Relaxed structures from a DFT study of these cases:
- solid Si8H8O12 (SMILES O1[SiH]2O[SiH]3O[SiH]4O[SiH]1O[SiH]1O[SiH](O2)O[SiH](O3)O[SiH](O4)O1); molecular crystal, 1 formula unit per primitive cell
- gaseous Si8H8O12 (SMILES O1[SiH]2O[SiH]3O[SiH]4O[SiH]1O[SiH]1O[SiH](O2)O[SiH](O3)O[SiH](O4)O1); 1 formula unit per primitive cell

They can include metastable forms, forms that only their symmetry keeps from distorting, and reference structures, such as a clean host or a free molecule. Many lattices were held, and may come from another functional.

The crystal (Si8H8O12), relaxed in rev-vdW-DF2 with the lattice free:
{"group": "R-3", "cell": {"a": 9.02, "c": 15.095}, "sites": [["H", "6c", 0, 0, 0.2222], ["H", "18f", 0.0063, 0.837, 0.0745], ["O", "18f", 0.009, 0.5953, 0.1596], ["O", "18f", 0.0815, 0.1969, 0.6446], ["Si", "6c", 0, 0, 0.3193], ["Si", "18f", 0.0107, 0.4537, 0.2268]]}

A free molecule (8 H, 12 O and 8 Si atoms), relaxed in rev-vdW-DF2:
28
pbc="F F F"
H 3.002 2.012 -2.124
H 2.536 1.97 2.694
H -1.751 2.804 -2.577
H 2.217 -2.763 -2.241
H -2.217 2.763 2.241
H 1.751 -2.804 2.577
H -2.536 -1.97 -2.694
H -3.002 -2.012 2.124
O 2.207 1.489 0.226
O 0.492 1.934 -1.777
O 1.987 -0.283 -1.764
O 0.139 1.903 1.871
O -1.613 2.126 -0.138
O 1.612 -0.317 2.107
O -1.612 0.317 -2.107
O 1.613 -2.126 0.138
O -0.139 -1.903 -1.871
O -1.987 0.283 1.764
O -0.492 -1.934 1.777
O -2.207 -1.489 -0.226
Si 1.949 1.306 -1.379
Si 1.647 1.279 1.749
Si -1.137 1.821 -1.673
Si 1.44 -1.794 -1.455
Si -1.44 1.794 1.455
Si 1.137 -1.821 1.673
Si -1.647 -1.279 -1.749
Si -1.949 -1.306 1.379

A free molecule (8 H, 12 O and 8 Si atoms), relaxed in rev-vdW-DF2:
28
pbc="F F F"
H 2.979 2.044 -2.129
H 2.529 1.987 2.692
H -1.785 2.796 -2.566
H 2.235 -2.739 -2.256
H -2.235 2.739 2.256
H 1.785 -2.796 2.566
H -2.529 -1.987 -2.692
H -2.979 -2.044 2.129
O 2.151 1.574 0.22
O 0.466 1.89 -1.833
O 2.036 -0.271 -1.712
O 0.115 1.846 1.932
O -1.57 2.162 -0.121
O 1.684 -0.316 2.053
O -1.684 0.316 -2.053
O 1.57 -2.162 0.121
O -0.115 -1.846 -1.932
O -2.036 0.271 1.712
O -0.466 -1.89 1.833
O -2.151 -1.574 -0.22
Si 1.935 1.328 -1.383
Si 1.642 1.291 1.748
Si -1.159 1.816 -1.666
Si 1.452 -1.779 -1.465
Si -1.452 1.779 1.465
Si 1.159 -1.816 1.666
Si -1.642 -1.291 -1.748
Si -1.935 -1.328 1.383
